Relaxed surfaces of Sc5HfN6 (C2/m)

Miller indices refer to the conventional cell with roughly a = 5.5 Å, b = 9.6 Å, c = 5.5 Å, beta = 109.5°. A slab's termination, or an adsorbate's site, needn't be the most stable one. Unless it was free, the lattice is the bulk crystal's, which may come from another functional.

A (131) slab with O added as an adsorbate (4 Hf, 24 N, 1 O and 20 Sc atoms), relaxed in r2SCAN with the first 24 atoms held:
49
Lattice="7.1126 0 0 2.8451 8.5368 0 0 0 21.7994" pbc="T T F"
Sc 0.012 0.008 6.334
N 4.976 0.71 6.336
Sc 2.831 1.429 6.33
N 0.718 2.137 6.298
Sc 5.701 2.848 6.334
N 3.564 3.594 6.292
Sc 8.529 4.26 6.349
N 6.369 4.994 6.299
N 2.168 6.388 6.292
Sc 7.115 7.108 6.337
N 4.968 7.792 6.294
Hf 4.263 5.692 6.387
N 7.092 0.009 8.512
Hf 4.979 0.715 8.519
N 2.866 1.413 8.504
Sc 0.719 2.131 8.52
N 5.683 2.822 8.507
Sc 3.554 3.544 8.53
N 8.532 4.268 8.535
Sc 6.411 4.974 8.535
N 4.269 5.693 8.472
Sc 9.235 6.407 8.534
N 7.119 7.138 8.507
Sc 4.974 7.84 8.541
N 4.974 0.713 10.75
N 4.973 7.821 10.668
Sc 2.826 1.377 10.828
N 0.721 2.158 10.791
Sc 5.678 2.846 10.798
N 3.53 3.57 10.776
Hf 1.432 4.27 10.802
N 6.422 4.974 10.785
Sc 4.288 5.734 10.824
N 2.134 6.375 10.787
Sc 7.071 7.132 10.82
Sc 2.885 8.519 10.814
N 8.53 4.269 12.938
N 7.086 0.012 12.959
Sc 4.992 0.712 12.996
N 2.853 1.445 12.971
Sc 7.817 2.123 13.007
N 5.691 2.846 12.969
Sc 3.573 3.549 12.989
Sc 6.384 4.981 13.01
N 4.272 5.666 12.966
Sc 9.235 6.422 13.012
N 7.139 7.108 12.972
Hf 4.984 7.826 13.435
O 4.955 7.82 15.226

A (131) slab with O added as an adsorbate (4 Hf, 24 N, 1 O and 20 Sc atoms), relaxed in r2SCAN with the first 24 atoms held:
49
Lattice="7.1126 0 0 2.8451 8.5368 0 0 0 21.7994" pbc="T T F"
Sc 0.012 0.008 6.334
N 4.976 0.71 6.336
Sc 2.831 1.429 6.33
N 0.718 2.137 6.298
Sc 5.701 2.848 6.334
N 3.564 3.594 6.292
Sc 8.529 4.26 6.349
N 6.369 4.994 6.299
N 2.168 6.388 6.292
Sc 7.115 7.108 6.337
N 4.968 7.792 6.294
Hf 4.263 5.692 6.387
N 7.092 0.009 8.512
Hf 4.979 0.715 8.519
N 2.866 1.413 8.504
Sc 0.719 2.131 8.52
N 5.683 2.822 8.507
Sc 3.554 3.544 8.53
N 8.532 4.268 8.535
Sc 6.411 4.974 8.535
N 4.269 5.693 8.472
Sc 9.235 6.407 8.534
N 7.119 7.138 8.507
Sc 4.974 7.84 8.541
N 4.953 0.71 10.74
N 2.134 6.381 10.732
Sc 2.82 1.391 10.813
N 0.725 2.177 10.769
Sc 5.689 2.849 10.778
N 3.528 3.551 10.766
Hf 1.448 4.311 10.829
N 6.453 4.978 10.776
Sc 4.275 5.719 10.791
Sc 7.117 7.116 10.845
N 4.97 7.815 10.786
Sc 2.854 8.502 10.787
N 7.037 0.107 12.834
N 4.342 5.574 12.839
Sc 4.979 0.718 12.957
N 2.804 1.374 13.008
Sc 7.798 2.127 12.961
N 5.681 2.841 12.961
Sc 3.584 3.554 12.963
N 1.45 4.269 12.967
Sc 6.406 4.973 12.987
N 7.059 7.134 13.065
Hf 4.92 7.785 13.233
Sc 2.307 6.498 13.359
O 3.727 7.2 14.672

A (131) slab (4 Hf, 24 N and 20 Sc atoms), relaxed in r2SCAN with the first 24 atoms held:
48
Lattice="7.1126 0 0 2.8451 8.5368 0 0 0 21.7994" pbc="T T F"
Sc 0.012 0.008 6.334
N 4.976 0.71 6.336
Sc 2.831 1.429 6.33
N 0.718 2.137 6.298
Sc 5.701 2.848 6.334
N 3.564 3.594 6.292
Sc 8.529 4.26 6.349
N 6.369 4.994 6.299
N 2.168 6.388 6.292
Sc 7.115 7.108 6.337
N 4.968 7.792 6.294
Hf 4.263 5.692 6.387
N 7.092 0.009 8.512
Hf 4.979 0.715 8.519
N 2.866 1.413 8.504
Sc 0.719 2.131 8.52
N 5.683 2.822 8.507
Sc 3.554 3.544 8.53
N 8.532 4.268 8.535
Sc 6.411 4.974 8.535
N 4.269 5.693 8.472
Sc 9.235 6.407 8.534
N 7.119 7.138 8.507
Sc 4.974 7.84 8.541
Sc 7.103 0.006 10.758
N 4.982 0.712 10.763
Sc 2.847 1.436 10.764
N 7.83 2.159 10.79
Sc 5.683 2.849 10.773
N 3.536 3.567 10.794
Hf 1.422 4.266 10.773
N 6.422 4.971 10.785
Sc 4.273 5.676 10.752
N 2.128 6.379 10.79
Sc 7.125 7.109 10.759
N 4.977 7.823 10.826
Sc 4.985 0.719 12.945
Hf 4.984 7.824 12.908
N 2.836 1.385 13.002
Sc 7.812 2.132 12.961
N 5.684 2.843 12.999
Sc 3.57 3.551 12.965
N 1.427 4.27 12.961
Sc 6.39 4.972 12.96
N 4.278 5.726 13.001
Sc 9.244 6.408 12.958
N 7.078 7.129 13.005
N 2.877 8.522 12.998

A (10-1) slab with O added as an adsorbate (4 Hf, 24 N, 1 O and 20 Sc atoms), relaxed in r2SCAN with the first 24 atoms held:
49
Lattice="6.3617 0 0 0 9.5428 0 0 0 21.8062" pbc="T T F"
N 0.006 0 6.337
N 3.176 0 6.297
Sc 1.601 1.591 6.333
Sc 4.762 1.585 6.336
N 3.204 3.207 6.3
N 6.337 3.21 6.295
N 3.204 6.336 6.3
N 6.337 6.333 6.295
Sc 1.601 7.952 6.333
Sc 4.762 7.958 6.336
Sc 1.59 4.771 6.358
Hf 4.772 4.771 6.389
Sc 3.182 0 8.526
Hf 6.361 0 8.527
N 1.577 1.574 8.507
N 4.786 1.57 8.514
Sc 0.008 3.174 8.533
Sc 3.174 3.159 8.538
N 1.592 4.771 8.541
N 4.771 4.771 8.47
Sc 0.008 6.369 8.533
Sc 3.174 6.384 8.538
N 1.577 7.969 8.507
N 4.786 7.973 8.514
N 3.182 0 10.683
N 6.36 0 10.761
Sc 1.622 1.551 10.827
Sc 4.74 1.563 10.816
N 0.018 3.209 10.78
N 3.166 3.197 10.787
Hf 1.586 4.771 10.805
Sc 4.774 4.771 10.809
N 0.018 6.334 10.78
N 3.166 6.346 10.787
Sc 1.622 7.991 10.828
Sc 4.74 7.98 10.816
N 1.599 4.771 12.939
Sc 6.359 0 13.028
N 1.569 1.604 12.975
N 4.788 1.611 12.963
Sc 3.194 3.177 13.016
Sc 6.351 3.153 12.989
N 4.761 4.771 12.978
Sc 3.194 6.366 13.016
Sc 6.352 6.39 12.989
N 1.569 7.938 12.975
N 4.788 7.931 12.963
Hf 3.178 0 13.425
O 3.207 0.001 15.217

A (10-1) slab with O added as an adsorbate (4 Hf, 24 N, 1 O and 20 Sc atoms), relaxed in r2SCAN with the first 24 atoms held:
49
Lattice="6.3617 0 0 0 9.5428 0 0 0 21.8062" pbc="T T F"
N 0.006 0 6.337
N 3.176 0 6.297
Sc 1.601 1.591 6.333
Sc 4.762 1.585 6.336
N 3.204 3.207 6.3
N 6.337 3.21 6.295
N 3.204 6.336 6.3
N 6.337 6.333 6.295
Sc 1.601 7.952 6.333
Sc 4.762 7.958 6.336
Sc 1.59 4.771 6.358
Hf 4.772 4.771 6.389
Sc 3.182 0 8.526
Hf 6.361 0 8.527
N 1.577 1.574 8.507
N 4.786 1.57 8.514
Sc 0.008 3.174 8.533
Sc 3.174 3.159 8.538
N 1.592 4.771 8.541
N 4.771 4.771 8.47
Sc 0.008 6.369 8.533
Sc 3.174 6.384 8.538
N 1.577 7.969 8.507
N 4.786 7.973 8.514
N 6.351 0.003 10.736
N 3.162 6.339 10.743
N 3.2 0.003 10.817
Sc 1.585 1.606 10.78
Sc 4.78 1.617 10.777
N 0.002 3.197 10.776
N 3.184 3.2 10.766
Hf 1.594 4.812 10.816
N 0.019 6.342 10.757
Sc 1.586 7.921 10.806
Sc 4.771 4.82 10.894
Sc 4.782 7.875 10.857
N 1.59 4.612 12.855
N 1.609 8.117 12.868
Hf 3.183 9.542 12.914
Sc 0.002 0.003 12.957
N 1.615 1.563 12.974
N 4.757 1.57 12.955
Sc 3.195 3.185 12.987
Sc 6.352 3.177 12.99
N 4.777 4.721 13.071
N 4.739 8.022 13.062
Sc 0.137 6.356 13.392
Sc 3.028 6.356 13.404
O 1.572 6.352 14.71

A (10-1) slab (4 Hf, 24 N and 20 Sc atoms), relaxed in r2SCAN with the first 24 atoms held:
48
Lattice="6.3617 0 0 0 9.5428 0 0 0 21.8062" pbc="T T F"
N 0.006 0 6.337
N 3.176 0 6.297
Sc 1.601 1.591 6.333
Sc 4.762 1.585 6.336
N 3.204 3.207 6.3
N 6.337 3.21 6.295
N 3.204 6.336 6.3
N 6.337 6.333 6.295
Sc 1.601 7.952 6.333
Sc 4.762 7.958 6.336
Sc 1.59 4.771 6.358
Hf 4.772 4.771 6.389
Sc 3.182 0 8.526
Hf 6.361 0 8.527
N 1.577 1.574 8.507
N 4.786 1.57 8.514
Sc 0.008 3.174 8.533
Sc 3.174 3.159 8.538
N 1.592 4.771 8.541
N 4.771 4.771 8.47
Sc 0.008 6.369 8.533
Sc 3.174 6.384 8.538
N 1.577 7.969 8.507
N 4.786 7.973 8.514
N 0 0 10.764
N 3.183 0 10.836
Sc 1.584 1.598 10.771
Sc 4.779 1.612 10.767
N 0.015 3.197 10.8
N 3.168 3.202 10.791
Hf 1.594 4.771 10.778
Sc 4.772 4.771 10.777
N 0.015 6.346 10.8
N 3.168 6.341 10.791
Sc 1.584 7.945 10.771
Sc 4.779 7.931 10.767
Sc 0.005 0 12.947
Hf 3.183 0 12.917
N 1.619 1.56 13.011
N 4.751 1.565 13.006
Sc 3.192 3.187 12.97
Sc 6.353 3.182 12.97
N 1.587 4.771 12.969
N 4.778 4.771 13.01
Sc 3.192 6.356 12.97
Sc 6.353 6.361 12.97
N 1.619 7.983 13.011
N 4.751 7.978 13.006
